Relaxed crystal structures

Nb3VO8 (Cm), relaxed in HSE06:
{"group": "Cm", "cell": {"a": 12.721, "b": 3.943, "c": 6.7, "beta": 107.01}, "sites": [["Nb", "2a", 0, 0, 0], ["Nb", "2a", 0.1018, 0, 0.5874], ["Nb", "2a", 0.7974, 0, 0.5603], ["V", "2a", 0.695, 0, 0.9767], ["O", "2a", 0.0352, 0, 0.2944], ["O", "2a", 0.1459, 0, 0.9163], ["O", "2a", 0.2653, 0, 0.591], ["O", "2a", 0.5261, 0, 0.9876], ["O", "2a", 0.6451, 0, 0.6328], ["O", "2a", 0.7586, 0, 0.2859], ["O", "2a", 0.8495, 0, 0.9184], ["O", "2a", 0.9527, 0, 0.6425]]}

Mg5VO6 (C2/m), relaxed in HSE06:
{"group": "C2/m", "cell": {"a": 5.173, "b": 8.962, "c": 5.171, "beta": 109.46}, "sites": [["Mg", "2a", 0, 0, 0], ["Mg", "4g", 0, 0.3337, 0], ["Mg", "4h", 0, 0.1669, 0.5], ["V", "2d", 0, 0.5, 0.5], ["O", "4i", 0.246, 0, 0.7545], ["O", "8j", 0.2461, 0.1695, 0.2474]]}

LuV2O6 (C2/m), relaxed in HSE06:
{"group": "C2/m", "cell": {"a": 9.474, "b": 3.612, "c": 6.874, "beta": 114.57}, "sites": [["Lu", "2a", 0, 0, 0], ["V", "4i", 0.1852, 0, 0.6324], ["O", "4i", 0.0328, 0, 0.6982], ["O", "4i", 0.2905, 0, 0.4196], ["O", "4i", 0.3466, 0, 0.8809]]}

SnVO4 (P2/c), relaxed in HSE06:
{"group": "P2/c", "cell": {"a": 4.623, "b": 5.607, "c": 4.93, "beta": 91.19}, "sites": [["Sn", "2f", 0.5, 0.6771, 0.25], ["V", "2e", 0, 0.1624, 0.25], ["O", "4g", 0.2218, 0.8966, 0.4433], ["O", "4g", 0.2631, 0.3815, 0.4031]]}
